Relaxed crystal structures

CsK(ClO4)2 (R-3m), relaxed in HSE06:
{"group": "R-3m", "cell": {"a": 5.831, "c": 22.274}, "sites": [["Cs", "3a", 0, 0, 0], ["K", "3b", 0, 0, 0.5], ["Cl", "6c", 0, 0, 0.2339], ["O", "6c", 0, 0, 0.1695], ["O", "18h", 0.1342, 0.8658, 0.2558]]}

CsClO4 (F-43m), relaxed in HSE06:
{"group": "F-43m", "cell": {"a": 8.048}, "sites": [["Cs", "4a", 0, 0, 0], ["Cl", "4b", 0.5, 0.5, 0.5], ["O", "16e", 0.6033, 0.6033, 0.6033]]}

CsClO4 (R3m), relaxed in HSE06:
{"group": "R3m", "cell": {"a": 7.069, "c": 8.415}, "sites": [["Cs", "3a", 0, 0, 0], ["Cl", "3a", 0, 0, 0.4719], ["O", "3a", 0, 0, 0.6413], ["O", "9b", 0.1107, 0.8893, 0.4131]]}

CsNa(ClO4)2 (R3m), relaxed in HSE06:
{"group": "R3m", "cell": {"a": 5.745, "c": 22.151}, "sites": [["Na", "3a", 0, 0, 0], ["Cs", "3a", 0, 0, 0.5103], ["Cl", "3a", 0, 0, 0.2873], ["O", "3a", 0, 0, 0.3513], ["O", "9b", 0.8638, 0.1362, 0.2645], ["Cl", "3a", 0, 0, 0.7508], ["O", "3a", 0, 0, 0.8158], ["O", "9b", 0.1363, 0.8637, 0.7299]]}

CsLi(ClO4)2 (C2), relaxed in HSE06:
{"group": "C2", "cell": {"a": 8.677, "b": 5.494, "c": 9.065, "beta": 99.36}, "sites": [["Li", "2a", 0, 0, 0], ["Cs", "2b", 0, 0.2535, 0.5], ["Cl", "4c", 0.758, 0.8285, 0.2098], ["O", "4c", 0.8527, 0.8026, 0.0949], ["O", "4c", 0.6118, 0.7029, 0.1645], ["O", "4c", 0.7284, 0.0791, 0.2358], ["O", "4c", 0.8359, 0.7207, 0.3467]]}

CsCaCl3 (Pm-3m), relaxed in HSE06:
{"group": "Pm-3m", "cell": {"a": 5.441}, "sites": [["Cs", "1a", 0, 0, 0], ["Ca", "1b", 0.5, 0.5, 0.5], ["Cl", "3c", 0, 0.5, 0.5]]}

CsK(ClO4)2 (P4), relaxed in HSE06:
{"group": "P4", "cell": {"a": 6.839, "c": 4.714}, "sites": [["Cs", "1a", 0, 0, 0.69], ["K", "1b", 0.5, 0.5, 0.5928], ["Cl", "2c", 0.5, 0, 0.0793], ["O", "4d", 0.3478, 0.0804, 0.2534], ["O", "4d", 0.5793, 0.1524, 0.9026]]}

CsK(ClO4)2 (I-4m2), relaxed in HSE06:
{"group": "I-4m2", "cell": {"a": 5.469, "c": 14.366}, "sites": [["Cs", "2a", 0, 0, 0], ["K", "2c", 0, 0.5, 0.25], ["Cl", "2b", 0, 0, 0.5], ["Cl", "2d", 0, 0.5, 0.75], ["O", "8i", 0.2151, 0, 0.5576], ["O", "8i", 0.2835, 0, 0.1931]]}

CsK(ClO4)2 (Pm), relaxed in HSE06:
{"group": "Pm", "cell": {"a": 5.261, "b": 5.81, "c": 7.577, "beta": 108.99}, "sites": [["Cs", "1a", 0.357, 0, 0.22], ["K", "1b", 0.6684, 0.5, 0.7273], ["Cl", "1a", 0.1714, 0, 0.6847], ["O", "1a", 0.9671, 0, 0.5059], ["O", "1a", 0.4335, 0, 0.6614], ["O", "2c", 0.1471, 0.2026, 0.7878], ["Cl", "1b", 0.8626, 0.5, 0.2303], ["O", "1b", 0.138, 0.5, 0.3479], ["O", "1b", 0.6877, 0.5, 0.3416], ["O", "2c", 0.8097, 0.2989, 0.1122]]}
